Rb4MoSe2S2 (Cmm2)

Rb4MoSe2S2 was modelled from Rb4MoS4 (P-43m; itself a randomly generated crystal) by replacing 50% of the S by Se in an ordered pattern.

How was it computed?
We optimised the atoms and lattice with plane-wave PBE in VASP, keeping the symmetry. We then ran the hybrid HSE06@PBE (GPAW) and r2SCAN+rVV10 (VASP) on the result. For comparison we relaxed it with the machine-learned potential PET-OMat-S.

Computing times, on virtual CPUs of a shared server
Method | k-points | One run
PBE (VASP) | 4×4×4 | not given
r2SCAN+rVV10 (VASP) | 4×4×4 | not given
HSE06@PBE (GPAW) | 2×2×2 | 84 s on 4 CPUs
PET-OMat-S | n/a | under 1 s on 1 CPU
One run is the wall time to compute the 9-atom cell from scratch, at fixed geometry with those k-points, plus any analysis of its bands, orbitals and charges, which differs between methods.

The formation energy's elemental references include the S8 molecule. The spins were started parallel, and another order may lie lower. A review of the runs doubts the band gap from HSE06@PBE (GPAW), as the k-points may have missed a band edge, or a crossing of bands.

Where are the atoms?
{"space_group": "Cmm2 (No. 35)", "abc_angstrom": [9.68, 9.824, 6.9], "angles": [90, 90, 90], "sites": [["Se", "4e", 0, 0.297, 0.2986], ["S", "4d", 0.3039, 0, 0.7004], ["Rb", "4d", 0.2149, 0, 0.2104], ["Rb", "4e", 0, 0.2108, 0.7844], ["Mo", "2b", 0, 0.5, 0.5123]]}

What does the calculation predict?
Band gap (eV): PBE gives 0.33, HSE06@PBE gives 1.39, r2SCAN+rVV10 gives 0.74
Formation energy (eV/atom): PBE gives −0.845, PET-OMat-S gives −0.852
Spin moment per atom (μB): PBE gives 0.22, HSE06@PBE gives 0.22, r2SCAN+rVV10 gives 0.22
Volume per atom (Å³): PBE gives 36.45, PET-OMat-S gives 36.43
Bulk modulus (GPa): PET-OMat-S gives 11
Harmonic-mean hole mass (m_e): PBE gives 2.33

What is known of its stability?
At 0 K, PET-OMat-S finds no imaginary vibration in a supercell of 72 atoms.